Relaxed crystal structures

ScCrO3 (R3c), relaxed in r2SCAN+rVV10:
{"group": "R3c", "cell": {"a": 5.148, "c": 13.638}, "sites": [["Sc", "6a", 0, 0, 0.289], ["Cr", "6a", 0, 0, -0.0028], ["O", "18b", 0.0492, 0.3532, 0.0694]]}

ScCrN2 (Fd-3m), relaxed in r2SCAN+rVV10:
{"group": "Fd-3m", "origin": 2, "cell": {"a": 8.592}, "sites": [["Sc", "16c", 0, 0, 0], ["Cr", "16d", 0.5, 0.5, 0.5], ["N", "32e", 0.2551, 0.2551, 0.2551]]}

ScCrN2 (Fmmm), relaxed in r2SCAN+rVV10:
{"group": "Fmmm", "cell": {"a": 6.088, "b": 12.158, "c": 8.617}, "sites": [["Sc", "8h", 0, 0.3771, 0], ["Sc", "8f", 0.25, 0.25, 0.25], ["Cr", "8h", 0, 0.1226, 0], ["Cr", "8d", 0.25, 0, 0.25], ["N", "8g", 0.2344, 0, 0], ["N", "8e", 0.25, 0.25, 0], ["N", "16m", 0, 0.1189, 0.2448]]}

ScCrN2 (C2/c), relaxed in r2SCAN+rVV10:
{"group": "C2/c", "cell": {"a": 10.519, "b": 6.085, "c": 5.291, "beta": 109.4}, "sites": [["Sc", "8f", 0.1263, 0.6304, -0.0014], ["Cr", "8f", 0.1234, 0.127, -0.004], ["N", "4e", 0, 0.1069, 0.25], ["N", "4e", 0, 0.6348, 0.25], ["N", "8f", 0.2545, 0.3786, 0.243]]}

ScCr4N5 (I4/m), relaxed in r2SCAN+rVV10:
{"group": "I4/m", "cell": {"a": 6.641, "c": 4.218}, "sites": [["Sc", "2a", 0, 0, 0], ["Cr", "8h", 0.1987, 0.3999, 0], ["N", "2b", 0, 0, 0.5], ["N", "8h", 0.3111, 0.1022, 0]]}

ScCrN2 (C2/m), relaxed in r2SCAN+rVV10:
{"group": "C2/m", "cell": {"a": 10.604, "b": 6.124, "c": 10.464, "beta": 109.75}, "sites": [["Sc", "4i", 0.628, 0, 0.1187], ["Sc", "4i", 0.3729, 0, 0.3692], ["Sc", "8j", 0.1221, 0.2471, 0.3689], ["Cr", "4i", 0.1224, 0, 0.1168], ["Cr", "8j", 0.3729, 0.2534, 0.1213], ["Cr", "4i", 0.8755, 0, 0.3727], ["N", "4i", 0.2456, 0, 0.0053], ["N", "4g", 0, 0.2347, 0], ["N", "4i", 0.99, 0, 0.238], ["N", "4i", 0.4932, 0, 0.2398], ["N", "8j", 0.2527, 0.2507, 0.2433], ["N", "4i", 0.2475, 0, 0.5025], ["N", "4h", 0, 0.237, 0.5]]}

Lu2Sc5Cr3N10 (C2), relaxed in HSE06+D3:
{"group": "C2", "cell": {"a": 10.805, "b": 6.232, "c": 12.759, "beta": 98.03}, "sites": [["Cr", "4c", 0.8497, 0, 0.0977], ["Cr", "4c", 0.0985, 0.7561, 0.0936], ["Cr", "4c", 0.7995, 0.7558, 0.2936], ["Sc", "4c", 0.1023, 0.2516, 0.0951], ["Sc", "4c", 0.848, 0.51, 0.0956], ["Sc", "4c", 0.7977, 0.2518, 0.2885], ["Sc", "4c", 0.0477, 0.0025, 0.2891], ["Sc", "4c", 0.0492, 0.5057, 0.2893], ["Lu", "2b", 0, 0.2541, 0.5], ["Lu", "2b", 0, 0.7539, 0.5], ["Lu", "4c", 0.25, 0.0043, 0.4991], ["N", "2a", 0, 0.9875, 0], ["N", "2a", 0, 0.5166, 0], ["N", "4c", 0.2543, 0.2546, 0.9969], ["N", "4c", 0.7033, 0.0013, 0.1906], ["N", "4c", 0.6988, 0.5061, 0.1935], ["N", "4c", 0.9461, 0.7615, 0.1916], ["N", "4c", 0.9482, 0.2489, 0.1909], ["N", "4c", 0.6506, 0.7561, 0.3891], ["N", "4c", 0.6483, 0.2526, 0.3903], ["N", "4c", 0.8969, 1.0006, 0.3899], ["N", "4c", 0.8978, 0.5081, 0.3884]]}

ScCrS3 (P6322), relaxed in HSE06+D3:
{"group": "P6_322", "cell": {"a": 6.109, "c": 5.704}, "sites": [["Cr", "2b", 0, 0, 0.25], ["Sc", "2c", "1/3", "2/3", 0.25], ["S", "6g", 0.3127, 0, 0]]}

FeSc2CrN4 (Fmmm), relaxed in HSE06+D3:
{"group": "Fmmm", "cell": {"a": 6.09, "b": 12.131, "c": 8.598}, "sites": [["Sc", "8h", 0, 0.3765, 0], ["Sc", "8f", 0.25, 0.25, 0.25], ["Cr", "8h", 0, 0.1219, 0], ["Fe", "8d", 0.25, 0, 0.25], ["N", "8g", 0.2364, 0, 0], ["N", "8e", 0.25, 0.25, 0], ["N", "16m", 0, 0.1214, 0.2455]]}

FeSc2CrN4 (C2), relaxed in HSE06+D3:
{"group": "C2", "cell": {"a": 10.559, "b": 6.075, "c": 5.257, "beta": 109.33}, "sites": [["Cr", "4c", 0.1239, 0.127, 0.7462], ["Fe", "4c", 0.8763, 0.8843, 0.7571], ["Sc", "4c", 0.126, 0.6327, 0.75], ["Sc", "4c", 0.874, 0.3757, 0.7493], ["N", "2a", 0, 0.1199, 0], ["N", "2b", 0, 0.8939, 0.5], ["N", "2a", 0, 0.6324, 0], ["N", "2b", 0, 0.3679, 0.5], ["N", "4c", 0.2521, 0.3802, 0.997], ["N", "4c", 0.7463, 0.6272, 0.5054]]}

MnSc2CrN4 (C2), relaxed in HSE06+D3:
{"group": "C2", "cell": {"a": 10.522, "b": 6.067, "c": 5.257, "beta": 109.03}, "sites": [["Cr", "4c", 0.1243, 0.127, 0.7486], ["Mn", "4c", 0.8791, 0.8842, 0.7556], ["Sc", "4c", 0.1269, 0.6316, 0.7497], ["Sc", "4c", 0.8741, 0.3735, 0.7499], ["N", "2a", 0, 0.1313, 0], ["N", "2b", 0, 0.8938, 0.5], ["N", "2a", 0, 0.6435, 0], ["N", "2b", 0, 0.3676, 0.5], ["N", "4c", 0.2533, 0.3799, 0.9947], ["N", "4c", 0.7392, 0.6118, 0.4917]]}

FeSc2CrN4 (C2), relaxed in r2SCAN+rVV10:
{"group": "C2", "cell": {"a": 10.646, "b": 6.125, "c": 5.29, "beta": 109.27}, "sites": [["Cr", "4c", 0.1238, 0.127, 0.7437], ["Fe", "4c", 0.8772, 0.8921, 0.7624], ["Sc", "4c", 0.1258, 0.6346, 0.7504], ["Sc", "4c", 0.8734, 0.3789, 0.7483], ["N", "2a", 0, 0.1206, 0], ["N", "2b", 0, 0.8961, 0.5], ["N", "2a", 0, 0.6319, 0], ["N", "2b", 0, 0.3684, 0.5], ["N", "4c", 0.2525, 0.3821, 0.9979], ["N", "4c", 0.7443, 0.6255, 0.5024]]}
